Relaxed structures from a DFT study of HNMe2 adsorbed on bare CoSi2(111), ending in a Si-Co-Si trilayer

They can include metastable forms and reference structures, such as a clean host or a free molecule. Learned potentials proposed many of the starting structures, and made any amorphous part.

A slab (C2Co27H7NSi54), relaxed in r2SCAN+rVV10 with the first 27 atoms held:
91
Lattice="11.2586 0 0 -5.6293 9.7502 0 0 0 29" pbc="T T F"
Si 0 0 5
Si 3.753 0 5
Si 7.506 0 5
Si -1.876 3.25 5
Si 1.876 3.25 5
Si 5.629 3.25 5
Si -3.753 6.5 5
Si 0 6.5 5
Si 3.753 6.5 5
Co 0 2.167 5.766
Co 3.753 2.167 5.766
Co 7.506 2.167 5.766
Co -1.876 5.417 5.766
Co 1.876 5.417 5.766
Co 5.629 5.417 5.766
Co -3.753 8.667 5.766
Co 0 8.667 5.766
Co 3.753 8.667 5.766
Si 1.876 1.083 6.532
Si 5.629 1.083 6.532
Si 9.382 1.083 6.532
Si 0 4.333 6.532
Si 3.753 4.333 6.532
Si 7.506 4.333 6.532
Si -1.876 7.583 6.532
Si 1.876 7.583 6.532
Si 5.629 7.583 6.532
Si 0.009 2.163 8.032
Si 3.746 2.171 8.042
Si 7.517 2.171 8.043
Si -1.873 5.405 8.043
Si 1.882 5.404 8.041
Si 5.631 5.414 8.04
Si -3.761 8.669 8.043
Si 0.001 8.665 8.05
Si 3.766 8.666 8.041
Co 1.873 1.085 8.838
Co 5.631 1.087 8.845
Co 9.4 1.085 8.833
Co 0.007 4.318 8.835
Co 7.508 4.332 8.848
Co -1.879 7.58 8.845
Co 1.886 7.577 8.846
Co 3.757 4.333 8.853
Co 5.63 7.578 8.852
Si 3.751 0 9.598
Si 7.515 0.002 9.562
Si -1.871 3.248 9.63
Si 1.883 3.245 9.645
Si 5.631 3.256 9.64
Si 0.003 6.491 9.576
Si 3.763 6.493 9.649
Si 7.502 6.495 9.64
Si -5.622 9.746 9.641
Si 1.877 1.084 11.128
Si 9.412 1.084 11.121
Si 0.014 4.307 11.124
Si 3.758 4.329 11.148
Si 7.511 4.332 11.137
Si 5.634 7.577 11.146
Si 5.63 1.095 11.151
Si -1.882 7.575 11.152
Si 1.89 7.568 11.155
Co 7.516 0.001 11.831
Co 0.001 6.486 11.848
Co 0.008 0.002 11.941
Co -1.86 3.239 11.926
Co 1.88 3.239 11.947
Co 5.632 3.251 11.944
Co -3.751 6.496 11.943
Co -1.87 9.747 11.883
Co 3.755 6.495 11.956
Si 7.519 2.169 12.522
Si -1.868 5.401 12.538
Si 0.005 2.163 12.606
Si 3.752 2.154 12.579
Si 1.863 5.409 12.57
Si 5.635 5.415 12.602
Si -3.75 8.671 12.563
Si 0.006 8.667 12.556
Si 3.754 8.675 12.553
N 0.155 8.52 14.522
H 0.857 7.781 14.61
H -1.464 7.17 14.652
H 7.28 0.221 14.843
H 5.612 0.817 14.958
H -1.833 8.848 15.097
C -1.095 8.052 15.172
C 0.652 9.742 15.204
H -0.894 7.817 16.218
H 0.66 9.579 16.282

A slab (C2Co27H7NSi54), relaxed in r2SCAN+rVV10 with the first 27 atoms held:
91
Lattice="11.2586 0 0 -5.6293 9.7502 0 0 0 29" pbc="T T F"
Si 0 0 5
Si 3.753 0 5
Si 7.506 0 5
Si -1.876 3.25 5
Si 1.876 3.25 5
Si 5.629 3.25 5
Si -3.753 6.5 5
Si 0 6.5 5
Si 3.753 6.5 5
Co 0 2.167 5.766
Co 3.753 2.167 5.766
Co 7.506 2.167 5.766
Co -1.876 5.417 5.766
Co 1.876 5.417 5.766
Co 5.629 5.417 5.766
Co -3.753 8.667 5.766
Co 0 8.667 5.766
Co 3.753 8.667 5.766
Si 1.876 1.083 6.532
Si 5.629 1.083 6.532
Si 9.382 1.083 6.532
Si 0 4.333 6.532
Si 3.753 4.333 6.532
Si 7.506 4.333 6.532
Si -1.876 7.583 6.532
Si 1.876 7.583 6.532
Si 5.629 7.583 6.532
Si 0.002 2.151 8.043
Si 3.758 2.15 8.043
Si 7.51 2.16 8.04
Si -1.88 5.417 8.043
Si 1.879 5.41 8.049
Si 5.643 5.416 8.043
Si -3.748 8.67 8.032
Si -0.004 8.671 8.04
Si 3.764 8.672 8.041
Co 1.881 1.071 8.839
Co 0.001 4.324 8.846
Co 3.761 4.324 8.847
Co 7.511 4.326 8.848
Co -1.882 7.59 8.833
Co 1.88 7.587 8.844
Co 5.645 7.59 8.832
Co 5.636 1.078 8.854
Co 9.384 1.078 8.853
Si 0.006 0 9.642
Si 7.509 0.003 9.65
Si 1.88 3.24 9.601
Si 5.641 3.239 9.64
Si 9.381 3.24 9.641
Si -3.747 6.497 9.628
Si -0.002 6.5 9.572
Si 3.763 6.501 9.56
Si -1.873 9.749 9.645
Si 1.886 1.066 11.13
Si 5.638 1.071 11.148
Si 9.389 1.073 11.146
Si 7.517 4.32 11.137
Si -1.883 7.593 11.121
Si 5.655 7.593 11.121
Si 0 4.314 11.153
Si 3.773 4.309 11.153
Si 1.88 7.585 11.152
Co -0.003 6.493 11.844
Co 3.768 6.494 11.828
Co -1.871 3.239 11.944
Co 1.885 3.242 11.888
Co 5.64 3.236 11.943
Co -3.746 6.505 11.924
Co -5.615 9.742 11.944
Co -1.875 9.744 11.947
Co 1.882 9.738 11.957
Si -1.88 5.421 12.536
Si 5.644 5.416 12.519
Si 0.011 2.157 12.567
Si 3.749 2.161 12.581
Si 7.513 2.161 12.603
Si 1.886 5.412 12.555
Si -0.008 8.648 12.569
Si -3.747 8.662 12.606
Si 3.768 8.653 12.553
N 1.836 5.627 14.518
H 1.553 6.606 14.601
H -0.146 4.907 14.656
H 3.843 6.192 14.839
H 3.52 4.451 14.96
H 1.12 3.749 15.113
C 0.803 4.788 15.176
C 3.143 5.445 15.202
H 0.701 5.091 16.219
H 3.004 5.539 16.28

A slab (C2Co27H7NSi54), relaxed in rev-vdW-DF2 with the first 27 atoms held:
91
Lattice="11.3464 0 0 -5.6732 9.8263 0 0 0 29.2262" pbc="T T F"
Si 0 0 5.039
Si 3.782 0 5.039
Si 7.564 0 5.039
Si -1.891 3.275 5.039
Si 1.891 3.275 5.039
Si 5.673 3.275 5.039
Si -3.782 6.551 5.039
Si 0 6.551 5.039
Si 3.782 6.551 5.039
Co 0 2.184 5.811
Co 3.782 2.184 5.811
Co 7.565 2.184 5.811
Co -1.891 5.459 5.811
Co 1.891 5.459 5.811
Co 5.673 5.459 5.811
Co -3.782 8.735 5.811
Co 0 8.735 5.811
Co 3.782 8.735 5.811
Si 1.891 1.091 6.583
Si 5.673 1.091 6.583
Si 9.455 1.091 6.583
Si 0 4.367 6.583
Si 3.782 4.367 6.583
Si 7.564 4.367 6.583
Si -1.891 7.642 6.583
Si 1.891 7.642 6.583
Si 5.673 7.642 6.583
Si 0.002 2.167 8.104
Si 3.786 2.166 8.104
Si 7.568 2.178 8.102
Si -1.897 5.461 8.105
Si 1.894 5.453 8.114
Si 5.687 5.461 8.105
Si -3.778 8.741 8.092
Si -0.006 8.741 8.102
Si 3.793 8.741 8.102
Co 1.895 1.081 8.912
Co 5.679 1.087 8.927
Co 9.457 1.086 8.927
Co -0.001 4.356 8.916
Co 3.791 4.357 8.916
Co 7.569 4.361 8.92
Co 1.894 7.648 8.914
Co -1.9 7.652 8.904
Co 5.69 7.652 8.904
Si 3.793 6.552 9.643
Si 0.007 0.001 9.732
Si 3.785 0.001 9.734
Si 7.568 0.005 9.737
Si 1.894 3.267 9.69
Si 5.686 3.265 9.727
Si 9.453 3.265 9.727
Si -3.777 6.549 9.715
Si -0.003 6.551 9.651
Si 1.9 1.081 11.225
Si 5.682 1.081 11.242
Si 9.462 1.082 11.241
Si -0.005 4.346 11.24
Si 3.805 4.343 11.24
Si 7.573 4.356 11.231
Si 1.896 7.649 11.24
Si -1.898 7.655 11.214
Si 5.697 7.655 11.213
Co -0.003 6.545 11.937
Co 3.796 6.545 11.927
Co 1.898 3.276 11.995
Co 5.684 3.262 12.048
Co 9.458 3.263 12.047
Co -3.776 6.559 12.027
Co -5.66 9.822 12.051
Co -1.891 9.823 12.054
Co 1.896 9.816 12.062
Si 0.011 2.179 12.708
Si 3.776 2.183 12.719
Si 7.569 2.179 12.743
Si -1.896 5.464 12.664
Si 1.898 5.461 12.669
Si 5.686 5.46 12.654
Si -3.777 8.732 12.74
Si -0.008 8.716 12.703
Si 3.796 8.72 12.692
N 1.856 5.702 14.663
H 1.65 6.711 14.731
H -0.195 5.187 14.823
H 3.917 6.099 14.946
H 3.439 4.384 15.123
H 0.958 3.877 15.214
C 0.754 4.95 15.32
C 3.151 5.423 15.34
H 0.702 5.223 16.384
H 3.039 5.56 16.426

A slab (C2Co27H7NSi54), relaxed in vdW-DF2 with the first 27 atoms held:
91
Lattice="11.6053 0 0 -5.8027 10.0505 0 0 0 29.8932" pbc="T T F"
Si 0 0 5.154
Si 3.869 0 5.154
Si 7.737 0 5.154
Si -1.934 3.35 5.154
Si 1.934 3.35 5.154
Si 5.802 3.35 5.154
Si -3.869 6.7 5.154
Si 0 6.7 5.154
Si 3.869 6.7 5.154
Co 0 2.234 5.944
Co 3.869 2.234 5.944
Co 7.737 2.234 5.944
Co -1.934 5.584 5.944
Co 1.934 5.584 5.944
Co 5.802 5.584 5.944
Co -3.869 8.934 5.944
Co 0 8.934 5.944
Co 3.869 8.934 5.944
Si 1.934 1.116 6.733
Si 5.802 1.116 6.733
Si 9.671 1.116 6.733
Si 0 4.466 6.733
Si 3.869 4.466 6.733
Si 7.737 4.466 6.733
Si -1.934 7.817 6.733
Si 1.934 7.817 6.733
Si 5.802 7.817 6.733
Si 0.007 2.213 8.284
Si 3.873 2.213 8.283
Si 7.742 2.227 8.284
Si -1.937 5.587 8.286
Si 1.939 5.575 8.301
Si 5.817 5.587 8.286
Si -3.863 8.94 8.269
Si -0.006 8.937 8.283
Si 3.884 8.936 8.283
Co 1.94 1.105 9.121
Co 5.809 1.109 9.134
Co 9.677 1.109 9.134
Co 0 4.452 9.12
Co 3.88 4.453 9.121
Co 7.743 4.463 9.129
Co -1.943 7.827 9.112
Co 1.939 7.821 9.12
Co 5.823 7.826 9.111
Si 1.939 3.342 9.928
Si -0.002 6.699 9.877
Si 3.88 6.699 9.873
Si 3.871 -0.001 9.974
Si 7.743 0.005 9.969
Si 5.818 3.338 9.962
Si 9.669 3.338 9.961
Si -3.862 6.7 9.954
Si -5.793 10.049 9.972
Si 1.947 1.108 11.494
Si 5.816 1.102 11.509
Si 9.683 1.102 11.507
Si -0.01 4.437 11.504
Si 3.905 4.435 11.503
Si 7.75 4.456 11.501
Si -1.934 7.826 11.482
Si 1.945 7.828 11.51
Si 5.827 7.824 11.482
Co 0.007 6.687 12.212
Co 3.88 6.686 12.208
Co 5.821 3.33 12.326
Co 9.675 3.332 12.324
Co 1.946 3.357 12.283
Co -3.858 6.708 12.31
Co -5.784 10.044 12.334
Co -1.93 10.046 12.337
Co 1.945 10.041 12.336
Si 0.013 2.23 13.029
Si 3.866 2.236 13.04
Si -1.938 5.583 12.982
Si 1.942 5.586 12.982
Si 5.819 5.58 12.977
Si -0.003 8.915 13.02
Si 3.883 8.918 13.013
Si 7.744 2.227 13.066
Si -3.861 8.93 13.06
N 1.894 5.826 15.089
H 1.702 6.83 15.167
H -0.172 5.357 15.285
H 3.971 6.184 15.368
H 0.94 4.014 15.625
H 3.466 4.494 15.584
C 0.769 5.081 15.755
C 3.202 5.535 15.775
H 0.74 5.328 16.819
H 3.101 5.698 16.85
